Relaxed structures from a DFT study of these cases:
- MoF6 adsorbed on a full inhibitor layer of ethanol (bound by EtOH → C2H5O* + ½ H2; 6.7 per nm²) on bare TiN(100)
- the reaction MoF6 → MoF6* (between the inhibitors) at a full inhibitor layer of ethanol (bound by EtOH → C2H5O* + ½ H2; 6.7 per nm²) on bare TiN(100)
- the reaction [C2H5O]* + MoF6 → F* + [C2H5O]MoF5 at a full inhibitor layer of ethanol (bound by EtOH → C2H5O* + ½ H2; 6.7 per nm²) on bare TiN(100)
- MoF6 adsorbed on a full inhibitor layer of ethanol (bound by EtOH → C2H5O* + ½ H2; 6.7 per nm²), less one molecule per cell, on bare TiN(100)

They can include metastable forms and reference structures, such as a clean host or a free molecule. Learned potentials proposed many of the starting structures, and made any amorphous part.

A slab (C22H55N80O11Ti80), relaxed in r2SCAN+rVV10 with the first 80 atoms held:
248
Lattice="13.3585 0 0 0 13.3585 0 0 0 25" pbc="T T F"
N 0 0 6
N 6.679 0 6
Ti 4.676 0.668 6
Ti 11.355 0.668 6
N 2.672 1.336 6
N 9.351 1.336 6
Ti 0.668 2.004 6
Ti 7.347 2.004 6
N 5.343 2.672 6
N 12.023 2.672 6
Ti 3.34 3.34 6
Ti 10.019 3.34 6
N 1.336 4.008 6
N 8.015 4.008 6
Ti 6.011 4.676 6
Ti 12.691 4.676 6
N 4.008 5.343 6
N 10.687 5.343 6
Ti 2.004 6.011 6
Ti 8.683 6.011 6
N 0 6.679 6
N 6.679 6.679 6
Ti 4.676 7.347 6
Ti 11.355 7.347 6
N 2.672 8.015 6
N 9.351 8.015 6
Ti 0.668 8.683 6
Ti 7.347 8.683 6
N 5.343 9.351 6
N 12.023 9.351 6
Ti 3.34 10.019 6
Ti 10.019 10.019 6
N 1.336 10.687 6
N 8.015 10.687 6
Ti 6.011 11.355 6
Ti 12.691 11.355 6
N 4.008 12.023 6
N 10.687 12.023 6
Ti 2.004 12.691 6
Ti 8.683 12.691 6
Ti 0 0 8.112
Ti 6.679 0 8.112
N 4.676 0.668 8.112
N 11.355 0.668 8.112
Ti 2.672 1.336 8.112
Ti 9.351 1.336 8.112
N 0.668 2.004 8.112
N 7.347 2.004 8.112
Ti 5.343 2.672 8.112
Ti 12.023 2.672 8.112
N 3.34 3.34 8.112
N 10.019 3.34 8.112
Ti 1.336 4.008 8.112
Ti 8.015 4.008 8.112
N 6.011 4.676 8.112
N 12.691 4.676 8.112
Ti 4.008 5.343 8.112
Ti 10.687 5.343 8.112
N 2.004 6.011 8.112
N 8.683 6.011 8.112
Ti 0 6.679 8.112
Ti 6.679 6.679 8.112
N 4.676 7.347 8.112
N 11.355 7.347 8.112
Ti 2.672 8.015 8.112
Ti 9.351 8.015 8.112
N 0.668 8.683 8.112
N 7.347 8.683 8.112
Ti 5.343 9.351 8.112
Ti 12.023 9.351 8.112
N 3.34 10.019 8.112
N 10.019 10.019 8.112
Ti 1.336 10.687 8.112
Ti 8.015 10.687 8.112
N 6.011 11.355 8.112
N 12.691 11.355 8.112
Ti 4.008 12.023 8.112
Ti 10.687 12.023 8.112
N 2.004 12.691 8.112
N 8.683 12.691 8.112
Ti 4.676 0.641 10.223
Ti 11.361 0.708 10.221
N 9.349 1.334 10.242
Ti 0.666 2.004 10.224
Ti 7.349 2.008 10.23
N 5.346 2.672 10.245
Ti 3.342 3.327 10.224
Ti 10.026 3.368 10.226
N 1.333 4.02 10.238
Ti 12.651 4.644 10.216
Ti 6.017 4.709 10.222
Ti 2.043 6.04 10.214
Ti 8.675 5.979 10.228
N 0.002 6.668 10.238
Ti 4.668 7.321 10.221
Ti 11.352 7.363 10.221
N 9.346 8.006 10.234
Ti 0.667 8.685 10.219
Ti 7.348 8.682 10.226
N 5.344 9.351 10.244
Ti 3.336 10.007 10.222
Ti 10.018 10.022 10.225
N 1.339 10.699 10.231
Ti 12.677 11.319 10.221
Ti 6.019 11.383 10.223
N 10.682 12.034 10.234
Ti 2.04 12.723 10.214
Ti 8.647 12.657 10.213
N 0.002 13.349 10.236
N 6.678 0.006 10.263
N 2.675 1.341 10.259
N 12.021 2.672 10.264
N 8.013 4.001 10.263
N 4.01 5.335 10.267
N 10.684 5.353 10.271
N 6.68 6.685 10.262
N 2.673 8.02 10.257
N 12.021 9.348 10.255
N 8.012 10.677 10.262
N 4.011 12.015 10.267
Ti 13.347 0.017 12.211
Ti 9.361 1.336 12.213
Ti 5.339 2.667 12.218
Ti 1.336 3.993 12.207
Ti 13.354 6.699 12.207
Ti 9.357 8.029 12.219
Ti 5.343 9.349 12.214
Ti 1.33 10.679 12.209
Ti 10.687 12.007 12.219
N 4.674 0.679 12.32
N 11.346 0.657 12.347
N 0.664 2.005 12.309
N 7.35 2 12.302
N 3.328 3.325 12.31
N 10.031 3.329 12.321
N 6.018 4.664 12.306
N 12.704 4.688 12.333
N 1.99 6.011 12.319
N 8.67 6.018 12.292
N 4.667 7.362 12.312
N 11.368 7.371 12.301
N 0.661 8.687 12.305
N 7.346 8.688 12.308
N 3.332 10.007 12.304
N 10.031 10.014 12.313
N 6.025 11.336 12.302
N 12.694 11.368 12.34
N 1.991 12.686 12.316
N 8.693 12.694 12.308
Ti 10.702 5.347 12.535
Ti 3.99 5.353 12.535
Ti 4 12.029 12.522
Ti 2.669 1.333 12.578
Ti 12.022 2.67 12.601
Ti 8.004 4.006 12.569
Ti 6.688 6.677 12.57
Ti 2.668 8.023 12.572
Ti 12.026 9.357 12.578
Ti 8.014 10.673 12.588
Ti 6.702 13.355 12.571
O 10.607 5.634 14.344
O 4.058 11.825 14.342
O 6.696 0.092 14.379
O 2.536 1.217 14.398
O 12.159 2.68 14.408
O 8.078 3.864 14.373
O 4.025 5.15 14.354
O 6.643 6.791 14.369
O 2.527 7.959 14.391
O 12.164 9.459 14.414
O 8.134 10.637 14.386
H 9.945 7.584 14.493
H 4.535 3.175 14.598
H 4.493 9.842 14.626
H 10.674 11.715 14.662
H 0.716 0.518 15.042
H 0.75 2.908 15.003
H 1.838 6.135 15.005
C 9.906 6.615 15.049
H 0.748 9.868 14.952
H 12.986 11.244 15.004
H 2.044 12.692 15.017
H 9.353 12.878 15.037
H 8.605 2.025 15.107
H 9.879 3.267 15.133
C 4.632 4.149 15.121
H 8.852 6.326 15.119
H 0.672 7.479 15.123
C 4.637 10.821 15.123
C 1.794 0.376 15.244
H 5.703 4.371 15.22
H 5.001 7.625 15.242
H 6.467 8.641 15.213
C 13.074 10.165 15.215
H 5.718 11.003 15.201
H 4.972 0.701 15.287
H 6.305 1.877 15.29
C 8.808 3.096 15.294
C 1.732 7.197 15.263
C 6.058 0.811 15.401
C 13.09 2.94 15.424
H 12.868 5.086 15.395
C 6.093 7.616 15.362
C 9.881 11.986 15.375
C 8.906 10.831 15.533
H 9.453 9.905 15.76
C 12.84 4.265 16.111
H 13.029 2.128 16.16
H 2.896 3.794 16.338
H 11.567 7.143 16.309
H 10.385 12.206 16.32
C 10.515 6.877 16.412
H 2.914 10.563 16.382
H 8.229 11.035 16.374
C 3.959 4.007 16.471
C 3.985 10.746 16.489
H 11.856 4.273 16.578
C 2.092 0.669 16.7
C 8.418 3.454 16.714
C 6.469 7.128 16.748
C 2.146 7.413 16.704
C 12.829 9.913 16.689
C 6.513 0.319 16.762
H 3.194 7.137 16.832
H 3.156 0.523 16.895
H 7.591 0.45 16.88
H 7.358 3.261 16.894
H 0.241 4.43 16.88
H 8.605 4.514 16.896
H 6.131 6.101 16.899
H 7.55 7.157 16.893
H 9.998 7.706 16.903
H 12.969 8.86 16.934
H 6.281 12.617 16.88
H 1.835 1.696 16.961
H 4.405 3.183 17.034
H 2.025 8.457 16.995
H 11.808 10.192 16.955
H 4.124 11.679 17.037
H 4.061 4.924 17.055
H 10.437 5.996 17.05
H 4.416 9.929 17.074
H 0.163 10.503 17.294
H 1.527 13.351 17.347
H 9.003 2.87 17.429
H 1.54 6.794 17.37
H 6.005 7.763 17.508
H 6.009 0.873 17.558

A slab (C22F6H55MoN80O11Ti80), relaxed in r2SCAN+rVV10 with the first 80 atoms held:
255
Lattice="13.3585 0 0 0 13.3585 0 0 0 25" pbc="T T F"
N 0 0 6
N 6.679 0 6
Ti 4.676 0.668 6
Ti 11.355 0.668 6
N 2.672 1.336 6
N 9.351 1.336 6
Ti 0.668 2.004 6
Ti 7.347 2.004 6
N 5.343 2.672 6
N 12.023 2.672 6
Ti 3.34 3.34 6
Ti 10.019 3.34 6
N 1.336 4.008 6
N 8.015 4.008 6
Ti 6.011 4.676 6
Ti 12.691 4.676 6
N 4.008 5.343 6
N 10.687 5.343 6
Ti 2.004 6.011 6
Ti 8.683 6.011 6
N 0 6.679 6
N 6.679 6.679 6
Ti 4.676 7.347 6
Ti 11.355 7.347 6
N 2.672 8.015 6
N 9.351 8.015 6
Ti 0.668 8.683 6
Ti 7.347 8.683 6
N 5.343 9.351 6
N 12.023 9.351 6
Ti 3.34 10.019 6
Ti 10.019 10.019 6
N 1.336 10.687 6
N 8.015 10.687 6
Ti 6.011 11.355 6
Ti 12.691 11.355 6
N 4.008 12.023 6
N 10.687 12.023 6
Ti 2.004 12.691 6
Ti 8.683 12.691 6
Ti 0 0 8.112
Ti 6.679 0 8.112
N 4.676 0.668 8.112
N 11.355 0.668 8.112
Ti 2.672 1.336 8.112
Ti 9.351 1.336 8.112
N 0.668 2.004 8.112
N 7.347 2.004 8.112
Ti 5.343 2.672 8.112
Ti 12.023 2.672 8.112
N 3.34 3.34 8.112
N 10.019 3.34 8.112
Ti 1.336 4.008 8.112
Ti 8.015 4.008 8.112
N 6.011 4.676 8.112
N 12.691 4.676 8.112
Ti 4.008 5.343 8.112
Ti 10.687 5.343 8.112
N 2.004 6.011 8.112
N 8.683 6.011 8.112
Ti 0 6.679 8.112
Ti 6.679 6.679 8.112
N 4.676 7.347 8.112
N 11.355 7.347 8.112
Ti 2.672 8.015 8.112
Ti 9.351 8.015 8.112
N 0.668 8.683 8.112
N 7.347 8.683 8.112
Ti 5.343 9.351 8.112
Ti 12.023 9.351 8.112
N 3.34 10.019 8.112
N 10.019 10.019 8.112
Ti 1.336 10.687 8.112
Ti 8.015 10.687 8.112
N 6.011 11.355 8.112
N 12.691 11.355 8.112
Ti 4.008 12.023 8.112
Ti 10.687 12.023 8.112
N 2.004 12.691 8.112
N 8.683 12.691 8.112
Ti 4.665 0.636 10.226
Ti 11.349 0.695 10.224
Ti 0.683 1.982 10.22
Ti 7.366 2 10.233
N 5.35 2.669 10.248
Ti 3.34 3.327 10.226
Ti 10.008 3.362 10.232
N 1.33 4.013 10.237
Ti 6.021 4.709 10.223
Ti 12.653 4.653 10.222
Ti 2.045 6.036 10.207
Ti 8.675 5.975 10.225
N 0.003 6.67 10.229
Ti 4.666 7.316 10.219
Ti 11.351 7.365 10.217
N 9.347 8.012 10.238
Ti 0.663 8.683 10.214
Ti 7.347 8.684 10.223
N 5.344 9.35 10.242
N 12.019 9.353 10.246
Ti 3.341 10.011 10.222
Ti 10.021 10.039 10.223
N 1.338 10.698 10.235
Ti 12.674 11.339 10.22
Ti 6.023 11.384 10.222
Ti 2.03 12.723 10.218
Ti 8.663 12.666 10.229
N 6.68 0.006 10.261
N 2.679 1.339 10.253
N 9.352 1.334 10.267
N 12.023 2.671 10.27
N 8.009 4.002 10.262
N 4.012 5.332 10.262
N 10.683 5.35 10.267
N 6.68 6.684 10.261
N 2.673 8.02 10.255
N 8.013 10.681 10.254
N 4.009 12.014 10.267
N 10.684 12.033 10.256
N 0 13.351 10.254
N 11.358 0.682 12.246
Ti 5.341 2.668 12.214
Ti 1.343 3.989 12.205
Ti 13.353 6.69 12.199
Ti 9.357 8.036 12.211
Ti 5.339 9.343 12.211
Ti 1.333 10.673 12.21
Ti 0.008 0.016 12.336
N 4.676 0.68 12.297
N 0.684 2.012 12.3
N 7.344 2.005 12.31
N 3.337 3.324 12.313
N 10.024 3.352 12.307
N 6.013 4.664 12.31
N 12.702 4.679 12.334
N 1.988 6.001 12.298
N 8.671 6.032 12.295
N 4.664 7.357 12.304
N 11.367 7.376 12.292
N 0.664 8.682 12.288
N 7.347 8.685 12.29
N 3.332 9.997 12.316
N 10.027 10.011 12.327
N 6.01 11.335 12.295
N 12.704 11.343 12.28
Ti 10.693 12.015 12.343
N 1.995 12.684 12.323
N 8.678 12.676 12.287
Ti 9.346 1.345 12.355
Ti 12.023 2.66 12.436
Ti 3.991 5.349 12.549
Ti 10.692 5.354 12.532
Ti 2.677 1.335 12.645
Ti 8.009 4.008 12.628
Ti 6.693 6.679 12.565
Ti 2.663 8.014 12.561
Ti 12.033 9.361 12.6
Ti 8.008 10.67 12.628
Ti 4.001 12.015 12.564
Ti 6.697 13.342 12.572
F 13.013 0.093 14.267
F 9.642 1.25 14.31
O 10.656 5.646 14.318
O 4.064 11.904 14.341
F 10.856 12.325 14.3
O 6.688 0.126 14.362
O 2.657 1.262 14.431
O 8.047 3.984 14.401
O 3.994 5.191 14.355
O 6.608 6.869 14.37
O 2.462 7.877 14.367
O 12.25 9.486 14.393
O 7.974 10.635 14.386
O 12.063 2.432 14.486
H 12.678 4.383 14.619
H 10.439 7.646 14.705
H 6.034 8.8 14.746
H 6.634 2.089 14.917
H 4.201 3.232 14.906
H 13.238 11.223 14.865
H 1.743 6.059 14.956
H 0.558 7.399 14.967
H 0.847 9.725 14.957
H 5.651 4.262 15.094
H 4.822 7.54 15.102
C 4.56 4.228 15.212
H 9.092 6.595 15.22
C 10.186 6.669 15.155
C 1.607 7.124 15.191
C 5.89 7.781 15.161
C 13.219 10.17 15.171
H 5.54 10.811 15.204
H 5.172 1.144 15.254
C 6.269 1.115 15.272
C 12.513 3.547 15.295
Mo 11.321 0.678 15.415
H 1.251 3.015 15.422
H 2.282 12.849 15.362
C 4.639 11.362 15.495
C 2.186 0.558 15.57
C 8.645 3.677 15.644
H 9.698 3.953 15.577
H 3.353 9.633 15.597
H 1.13 0.769 15.684
H 10.246 10.417 15.676
H 8.607 2.598 15.784
C 8.16 10.872 15.758
H 8.275 11.946 15.9
H 11.705 3.831 15.962
C 0.408 3.251 16.078
H 4.965 12.185 16.137
H 9.231 9.05 16.153
C 3.659 10.469 16.227
C 9.373 10.127 16.255
H 7.257 10.544 16.289
H 11.919 6.655 16.429
F 10.018 13.136 16.431
C 10.832 6.589 16.525
H 2.771 11.032 16.52
F 12.602 0.006 16.626
C 6.368 7.77 16.598
H 7.88 0.793 16.675
C 6.791 0.859 16.672
F 10.929 2.016 16.676
H 0.664 4.144 16.657
C 4.171 4.477 16.653
H 8.003 5.464 16.679
C 1.9 7.368 16.658
H 7.43 8.009 16.66
C 12.92 10.084 16.653
H 3.966 0.655 16.827
C 2.914 0.938 16.84
H 0.264 2.429 16.78
C 7.971 4.382 16.798
H 3.085 4.467 16.767
H 6.927 4.081 16.895
H 2.939 7.114 16.874
H 1.734 8.411 16.927
H 12.026 10.652 16.902
H 2.847 2.012 17.02
H 4.546 5.442 16.995
H 10.582 5.651 17.021
H 6.212 6.788 17.045
H 12.784 9.046 16.963
H 4.118 10.072 17.136
H 6.398 13.286 17.083
H 10.496 7.415 17.155
H 5.815 8.506 17.185
H 0.391 10.514 17.218
H 6.488 1.674 17.333
H 4.589 3.699 17.297
H 1.255 6.744 17.28
H 9.552 10.362 17.307
H 2.434 0.428 17.679
H 8.487 4.113 17.723

A slab (C22F6H55MoN80O11Ti80, net moment 2 μB), relaxed in r2SCAN+rVV10 with the first 80 atoms held:
255
Lattice="13.3585 0 0 0 13.3585 0 0 0 25" pbc="T T F"
N 0 0 6
N 6.679 0 6
Ti 4.676 0.668 6
Ti 11.355 0.668 6
N 2.672 1.336 6
N 9.351 1.336 6
Ti 0.668 2.004 6
Ti 7.347 2.004 6
N 5.343 2.672 6
N 12.023 2.672 6
Ti 3.34 3.34 6
Ti 10.019 3.34 6
N 1.336 4.008 6
N 8.015 4.008 6
Ti 6.011 4.676 6
Ti 12.691 4.676 6
N 4.008 5.343 6
N 10.687 5.343 6
Ti 2.004 6.011 6
Ti 8.683 6.011 6
N 0 6.679 6
N 6.679 6.679 6
Ti 4.676 7.347 6
Ti 11.355 7.347 6
N 2.672 8.015 6
N 9.351 8.015 6
Ti 0.668 8.683 6
Ti 7.347 8.683 6
N 5.343 9.351 6
N 12.023 9.351 6
Ti 3.34 10.019 6
Ti 10.019 10.019 6
N 1.336 10.687 6
N 8.015 10.687 6
Ti 6.011 11.355 6
Ti 12.691 11.355 6
N 4.008 12.023 6
N 10.687 12.023 6
Ti 2.004 12.691 6
Ti 8.683 12.691 6
Ti 0 0 8.112
Ti 6.679 0 8.112
N 4.676 0.668 8.112
N 11.355 0.668 8.112
Ti 2.672 1.336 8.112
Ti 9.351 1.336 8.112
N 0.668 2.004 8.112
N 7.347 2.004 8.112
Ti 5.343 2.672 8.112
Ti 12.023 2.672 8.112
N 3.34 3.34 8.112
N 10.019 3.34 8.112
Ti 1.336 4.008 8.112
Ti 8.015 4.008 8.112
N 6.011 4.676 8.112
N 12.691 4.676 8.112
Ti 4.008 5.343 8.112
Ti 10.687 5.343 8.112
N 2.004 6.011 8.112
N 8.683 6.011 8.112
Ti 0 6.679 8.112
Ti 6.679 6.679 8.112
N 4.676 7.347 8.112
N 11.355 7.347 8.112
Ti 2.672 8.015 8.112
Ti 9.351 8.015 8.112
N 0.668 8.683 8.112
N 7.347 8.683 8.112
Ti 5.343 9.351 8.112
Ti 12.023 9.351 8.112
N 3.34 10.019 8.112
N 10.019 10.019 8.112
Ti 1.336 10.687 8.112
Ti 8.015 10.687 8.112
N 6.011 11.355 8.112
N 12.691 11.355 8.112
Ti 4.008 12.023 8.112
Ti 10.687 12.023 8.112
N 2.004 12.691 8.112
N 8.683 12.691 8.112
Ti 4.665 0.636 10.226
Ti 11.348 0.699 10.226
Ti 0.682 1.981 10.219
Ti 7.368 1.999 10.232
N 5.351 2.669 10.249
Ti 3.34 3.326 10.225
Ti 10.009 3.36 10.232
N 1.331 4.013 10.238
Ti 12.651 4.649 10.218
Ti 6.021 4.71 10.223
Ti 2.045 6.036 10.207
Ti 8.674 5.974 10.225
N 0.002 6.668 10.229
Ti 4.666 7.316 10.219
Ti 11.351 7.365 10.216
N 9.347 8.012 10.238
Ti 0.663 8.682 10.213
Ti 7.347 8.683 10.222
N 5.344 9.35 10.242
N 12.02 9.353 10.245
Ti 3.341 10.011 10.222
Ti 10.022 10.039 10.218
N 1.337 10.698 10.236
Ti 12.672 11.342 10.218
Ti 6.023 11.385 10.221
Ti 2.031 12.723 10.218
Ti 8.666 12.667 10.228
N 6.68 0.005 10.26
N 2.678 1.338 10.252
N 9.351 1.335 10.273
N 12.023 2.672 10.267
N 8.01 4.002 10.261
N 4.012 5.332 10.262
N 10.682 5.35 10.267
N 6.68 6.684 10.26
N 2.673 8.02 10.255
N 8.013 10.682 10.252
N 4.008 12.014 10.268
N 10.684 12.033 10.262
N -0.001 13.352 10.258
N 11.358 0.689 12.246
Ti 5.34 2.668 12.213
Ti 1.345 3.989 12.204
Ti 13.353 6.691 12.198
Ti 9.357 8.036 12.21
Ti 5.338 9.343 12.21
Ti 1.333 10.673 12.21
N 4.677 0.679 12.296
N 0.687 2.012 12.294
N 7.345 2.004 12.308
N 3.338 3.324 12.312
N 10.024 3.35 12.304
N 6.013 4.665 12.31
N 12.702 4.676 12.331
N 1.987 6 12.296
N 8.67 6.033 12.294
N 4.664 7.357 12.302
N 11.367 7.375 12.29
N 0.665 8.682 12.286
N 7.346 8.685 12.287
N 3.331 9.996 12.314
N 10.028 10.011 12.322
N 6.009 11.334 12.291
N 12.704 11.343 12.273
N 1.992 12.684 12.323
N 8.681 12.675 12.282
Ti 0.005 0.019 12.35
Ti 9.351 1.344 12.38
Ti 10.69 12.008 12.369
Ti 12.027 2.672 12.494
Ti 10.691 5.355 12.533
Ti 8.007 4.008 12.631
Ti 3.992 5.348 12.55
Ti 6.693 6.682 12.569
Ti 2.662 8.014 12.562
Ti 12.035 9.36 12.598
Ti 8.006 10.669 12.626
Ti 4.004 12.01 12.572
Ti 6.696 13.342 12.573
Ti 2.679 1.333 12.652
F 13.016 0.094 14.268
F 9.601 1.229 14.311
O 10.652 5.651 14.313
O 4.069 11.891 14.341
F 10.851 12.252 14.287
O 6.688 0.12 14.357
O 2.665 1.265 14.432
O 8.048 3.99 14.4
O 3.997 5.189 14.352
O 6.601 6.888 14.371
O 2.456 7.874 14.365
O 12.259 9.495 14.385
O 7.975 10.637 14.379
O 12.087 2.508 14.45
H 12.696 4.461 14.667
H 10.438 7.65 14.701
H 6.015 8.82 14.739
H 13.295 11.218 14.809
H 6.685 2.073 14.944
H 4.19 3.236 14.931
H 0.546 7.378 14.931
H 1.75 6.056 14.969
H 0.841 9.69 15.007
H 5.645 4.261 15.11
H 4.802 7.553 15.074
C 4.554 4.234 15.225
H 9.096 6.6 15.229
C 10.19 6.673 15.155
C 1.594 7.122 15.184
C 5.867 7.799 15.151
C 13.226 10.182 15.166
H 5.217 1.147 15.308
C 6.314 1.1 15.295
C 12.538 3.588 15.298
H 5.556 10.94 15.337
H 1.273 3.045 15.39
H 2.375 12.87 15.421
Mo 11.32 0.661 15.458
C 4.595 11.421 15.55
C 2.216 0.577 15.594
C 8.646 3.694 15.648
H 9.697 3.98 15.581
H 3.439 9.598 15.604
H 10.248 10.242 15.632
H 1.148 0.73 15.688
C 8.207 10.867 15.748
H 8.621 2.616 15.79
H 8.416 11.927 15.879
H 11.732 3.825 15.988
C 0.435 3.254 16.061
H 9.13 8.966 16.139
C 9.364 10.028 16.228
C 3.637 10.467 16.231
H 4.801 12.283 16.192
H 7.29 10.617 16.297
H 11.933 6.663 16.416
H 2.688 10.962 16.446
C 10.847 6.596 16.519
F 10.139 13.002 16.532
H 7.959 0.735 16.649
C 6.318 7.79 16.596
C 12.871 10.19 16.638
F 12.699 0.148 16.699
C 6.871 0.807 16.673
F 10.861 2.023 16.679
H 0.285 2.398 16.719
H 0.697 4.117 16.68
C 4.159 4.508 16.66
H 7.972 5.477 16.672
C 1.846 7.396 16.652
H 7.376 8.04 16.682
C 7.961 4.396 16.798
H 3.074 4.5 16.77
H 12.002 10.819 16.824
H 3.974 0.828 16.867
C 2.905 1.039 16.859
H 6.923 4.075 16.9
H 2.883 7.166 16.9
H 1.651 8.438 16.901
H 2.763 2.108 17.013
H 4.533 5.48 16.984
H 10.603 5.657 17.018
H 6.164 6.806 17.038
H 12.672 9.177 16.994
H 10.514 7.422 17.15
H 6.481 13.227 17.07
H 5.745 8.519 17.172
H 4.059 10.128 17.181
H 0.342 10.609 17.21
H 4.574 3.743 17.32
H 1.197 6.768 17.268
H 9.582 10.257 17.273
H 6.592 1.609 17.362
H 2.447 0.518 17.703
H 8.485 4.142 17.722
